Relaxed structures: GeI2

In GeI2, one Ge atom in 8 was replaced by Ga, Au or Pb. All runs used one cell of 24 atoms, in which the atoms and the lattice relaxed.

Ga substituting for Ge in GeI2 (P63mc), 1 in 8, spin-polarized, relaxed in r2SCAN+rVV10:
{"group": "P3m1", "cell": {"a": 8.423, "c": 13.825}, "sites": [["Ga", "1a", 0, 0, 0.0005], ["Ge", "1c", "2/3", "1/3", 0.4998], ["Ge", "3d", 0, 0.5, 0.9999], ["Ge", "3d", 0.1667, 0.3334, 0.4999], ["I", "1a", 0, 0, 0.3731], ["I", "1b", "1/3", "2/3", 0.1269], ["I", "1b", "1/3", "2/3", 0.627], ["I", "1c", "2/3", "1/3", 0.873], ["I", "3d", 0.1655, 0.331, 0.8745], ["I", "3d", 0.3314, 0.1657, 0.1257], ["I", "3d", 0.3332, 0.1666, 0.6267], ["I", "3d", 0.5001, 0.0001, 0.373]]}

Ga substituting for Ge in GeI2 (P63mc), 1 in 8, spin-polarized, relaxed in rVV10:
{"group": "P3m1", "cell": {"a": 8.569, "c": 13.754}, "sites": [["Ga", "1a", 0, 0, 0.0006], ["Ge", "1c", "2/3", "1/3", 0.5001], ["Ge", "3d", 0.0001, 0.5001, 0.9998], ["Ge", "3d", 0.1667, 0.3334, 0.4997], ["I", "1a", 0, 0, 0.3692], ["I", "1b", "1/3", "2/3", 0.1305], ["I", "1b", "1/3", "2/3", 0.6303], ["I", "1c", "2/3", "1/3", 0.8693], ["I", "3d", 0.0001, 0.5, 0.3695], ["I", "3d", 0.1668, 0.3337, 0.8702], ["I", "3d", 0.3334, 0.1667, 0.6304], ["I", "3d", 0.3343, 0.1672, 0.13]]}

Au substituting for Ge in GeI2 (P63mc), 1 in 8, spin-polarized, relaxed in r2SCAN+rVV10:
24
Lattice="8.438 0.0294 0.0947 -4.1935 7.2634 0 0.1596 0.0921 13.8408" pbc="T T T"
Au 0.012 2.441 0.042
Ge -2.092 6.068 0.033
Ge 4.225 2.45 0.077
Ge 2.127 6.085 0.077
I -0.019 0.164 1.678
I -1.976 3.552 1.678
I -0.011 7.27 1.816
I 2.373 3.804 1.956
I 0.068 2.473 5.188
I 4.319 2.488 5.247
I -2.032 6.103 5.178
I 2.206 6.147 5.247
Ge 2.164 1.254 6.972
Ge 6.394 1.283 6.989
Ge 0.06 4.898 6.972
Ge 4.305 4.92 7.009
I 2.163 3.683 8.729
I 0.041 7.3 8.734
I 6.396 3.715 8.781
I 4.307 7.333 8.781
I 6.239 1.194 12.046
I 2.139 1.404 12.229
I 0.177 4.802 12.229
I 4.418 4.985 12.179

Au substituting for Ge in GeI2 (P63mc), 1 in 8, spin-polarized, relaxed in rVV10:
24
Lattice="8.5762 0.024 0.0894 -4.2674 7.3913 0 0.1547 0.0893 13.7388" pbc="T T T"
Au 0.015 2.486 0.037
Ge -2.126 6.177 0.03
Ge 4.297 2.492 0.072
Ge 2.161 6.191 0.072
I -0.014 0.156 1.724
I -2.016 3.625 1.724
I -0.011 7.398 1.853
I 2.384 3.853 1.972
I 0.062 2.513 5.098
I -2.083 6.202 5.078
I 4.381 2.524 5.156
I 2.231 6.247 5.156
Ge 2.191 1.271 6.913
Ge 6.489 1.296 6.948
Ge 0.051 4.977 6.913
Ge 4.362 4.995 6.952
I 2.189 3.74 8.712
I 0.026 7.419 8.726
I 6.494 3.768 8.767
I 4.365 7.455 8.767
I 6.37 1.227 11.924
I 4.477 5.062 12.034
I 2.182 1.413 12.075
I 0.17 4.899 12.075

Pb substituting for Ge in GeI2 (P63mc), 1 in 8, relaxed in r2SCAN+rVV10:
{"group": "P3m1", "cell": {"a": 8.533, "c": 13.865}, "sites": [["Ge", "1c", "2/3", "1/3", 0.5019], ["Ge", "3d", 0.1668, 0.3336, 0.4993], ["Ge", "3d", 0.5, 0, 0], ["I", "1a", 0, 0, 0.3738], ["I", "1b", "1/3", "2/3", 0.1252], ["I", "1b", "1/3", "2/3", 0.6229], ["I", "1c", "2/3", "1/3", 0.8749], ["I", "3d", 0.001, 0.5005, 0.3756], ["I", "3d", 0.1755, 0.351, 0.8684], ["I", "3d", 0.3341, 0.167, 0.6253], ["I", "3d", 0.3516, 0.1758, 0.1315], ["Pb", "1a", 0, 0, 0.0002]]}

Pb substituting for Ge in GeI2 (P63mc), 1 in 8, relaxed in rVV10:
{"group": "P3m1", "cell": {"a": 8.67, "c": 13.77}, "sites": [["Ge", "1c", "2/3", "1/3", 0.5018], ["Ge", "3d", 0, 0.5, 0.9999], ["Ge", "3d", 0.1665, 0.3331, 0.4993], ["I", "1a", 0, 0, 0.3696], ["I", "1b", "1/3", "2/3", 0.1292], ["I", "1b", "1/3", "2/3", 0.6262], ["I", "1c", "2/3", "1/3", 0.8709], ["I", "3d", 0.0008, 0.5004, 0.3719], ["I", "3d", 0.175, 0.35, 0.8649], ["I", "3d", 0.3337, 0.1668, 0.6294], ["I", "3d", 0.3509, 0.1754, 0.1351], ["Pb", "1a", 0, 0, 0.0003]]}
